Relaxed surfaces of ZrCoBC (P4/nmm)

Miller indices refer to the conventional cell with roughly a = 3.4 Å, c = 7.5 Å. A slab's termination, or an adsorbate's site, needn't be the most stable one. Unless it was free, the lattice is the bulk crystal's, which may come from another functional.

A (111) slab (8 B, 8 C, 8 Co and 8 Zr atoms), relaxed in RPBE:
32
Lattice="4.8173 0 0 2.4086 7.8489 0 0 0 23.4718" pbc="T T F"
B 2.409 7.818 7.731
C 4.817 1.446 7.962
Zr 2.409 1.279 8.12
Co 3.66 6.382 8.289
Co 5.974 6.382 8.289
C 2.409 3.394 8.604
Zr 4.817 3.5 8.769
B 2.409 4.881 9.026
B 4.817 7.099 9.785
Zr 4.817 0.514 10.293
C 2.409 0.738 10.294
Co 3.609 5.618 10.565
Co 6.026 5.618 10.565
C 4.817 2.691 10.89
Zr 2.409 2.875 11.007
B 4.817 4.194 11.4
B 2.409 6.329 12.072
Zr 4.817 7.648 12.465
C 2.409 7.832 12.582
Co 3.617 4.905 12.906
Co 6.017 4.905 12.906
C 2.409 1.937 13.178
Zr 4.817 2.161 13.179
B 2.409 3.424 13.687
B 4.817 5.643 14.446
Zr 2.409 7.023 14.702
C 4.817 7.129 14.868
Co 3.566 4.141 15.183
Co 6.069 4.141 15.183
Zr 2.409 1.396 15.352
C 4.817 1.228 15.509
B 4.817 2.706 15.74

A (111) slab with O added as an adsorbate (16 B, 16 C, 16 Co, 1 O and 16 Zr atoms), relaxed in RPBE with the first 32 atoms held:
65
Lattice="2.4086 7.8489 0 -9.6346 0 0 0 0 23.4718" pbc="T T F"
B -7.226 7.818 6.481
B -2.409 7.818 6.481
C -4.817 1.446 6.712
C 0 1.446 6.712
Zr -7.226 1.279 6.87
Zr -2.409 1.279 6.87
Co -5.974 6.382 7.039
Co -3.66 6.382 7.039
Co -1.157 6.382 7.039
Co 1.157 6.382 7.039
C -7.226 3.394 7.354
C -2.409 3.394 7.354
Zr -4.817 3.5 7.519
Zr 0 3.5 7.519
B -7.226 4.881 7.776
B -2.409 4.881 7.776
B -4.817 7.099 8.535
B 0 7.099 8.535
Zr -4.817 0.514 9.043
Zr 0 0.514 9.043
C -7.226 0.738 9.044
C -2.409 0.738 9.044
Co -6.026 5.618 9.315
Co -3.609 5.618 9.315
Co -1.209 5.618 9.315
Co 1.209 5.618 9.315
C -4.817 2.691 9.64
C 0 2.691 9.64
Zr -7.226 2.875 9.757
Zr -2.409 2.875 9.757
B -4.817 4.194 10.15
B 0 4.194 10.15
B -7.226 6.321 10.845
B -2.408 6.345 10.804
Zr -4.833 7.661 11.228
Zr 0.016 7.652 11.222
C -7.225 7.817 11.348
C -2.41 7.838 11.33
Co -3.605 4.914 11.626
Co -1.211 4.913 11.628
Co -6.006 4.894 11.675
Co 1.187 4.891 11.676
C -2.407 1.936 11.922
Zr 0.004 2.145 11.931
Zr -4.822 2.166 11.926
C -7.228 1.959 11.965
B -2.407 3.425 12.411
B -7.227 3.451 12.484
B -4.742 5.675 13.156
B -0.076 5.671 13.161
Zr -2.405 7.033 13.446
Zr -7.23 6.971 13.582
C -4.801 7.147 13.608
C -0.014 7.145 13.604
Co -1.257 4.146 13.899
Co -3.554 4.159 13.899
Co -6.014 4.224 14.015
Co 1.2 4.214 14.02
Zr -7.222 1.376 14.108
Zr -2.413 1.406 14.1
C -4.827 1.243 14.272
C 0.01 1.223 14.304
B -4.756 2.722 14.453
B -0.059 2.704 14.457
O -7.227 5.205 14.96

A (111) slab with O added as an adsorbate (16 B, 16 C, 16 Co, 1 O and 16 Zr atoms), relaxed in RPBE with the first 32 atoms held:
65
Lattice="2.4086 7.8489 0 -9.6346 0 0 0 0 23.4718" pbc="T T F"
B -7.226 7.818 6.481
B -2.409 7.818 6.481
C -4.817 1.446 6.712
C 0 1.446 6.712
Zr -7.226 1.279 6.87
Zr -2.409 1.279 6.87
Co -5.974 6.382 7.039
Co -3.66 6.382 7.039
Co -1.157 6.382 7.039
Co 1.157 6.382 7.039
C -7.226 3.394 7.354
C -2.409 3.394 7.354
Zr -4.817 3.5 7.519
Zr 0 3.5 7.519
B -7.226 4.881 7.776
B -2.409 4.881 7.776
B -4.817 7.099 8.535
B 0 7.099 8.535
Zr -4.817 0.514 9.043
Zr 0 0.514 9.043
C -7.226 0.738 9.044
C -2.409 0.738 9.044
Co -6.026 5.618 9.315
Co -3.609 5.618 9.315
Co -1.209 5.618 9.315
Co 1.209 5.618 9.315
C -4.817 2.691 9.64
C 0 2.691 9.64
Zr -7.226 2.875 9.757
Zr -2.409 2.875 9.757
B -4.817 4.194 10.15
B 0 4.194 10.15
B -7.229 6.325 10.816
B -2.406 6.321 10.824
Zr -4.814 7.639 11.208
Zr -0.003 7.657 11.225
C -2.403 7.826 11.333
C 2.402 7.827 11.331
Co -6.021 4.9 11.647
Co 1.202 4.899 11.65
Co -3.62 4.896 11.666
Co -1.194 4.898 11.669
C -7.226 1.922 11.915
C -2.409 1.952 11.95
Zr -4.811 2.155 11.927
Zr -0.006 2.159 11.929
B -7.226 3.408 12.42
B -2.407 3.459 12.412
B -4.795 5.602 13.209
B -0.021 5.614 13.224
Zr -7.24 7.006 13.447
Zr -2.395 6.99 13.448
C -4.816 7.092 13.612
C -0.001 7.1 13.635
Co -8.364 4.136 13.91
Co -6.084 4.132 13.909
Co -3.605 4.05 14
Co -1.209 4.051 13.999
Zr -7.222 1.352 14.085
Zr -2.413 1.446 14.153
C -4.834 1.188 14.265
C 0.021 1.196 14.27
B -4.952 2.654 14.459
B 0.14 2.661 14.461
O -2.406 3.332 15.249
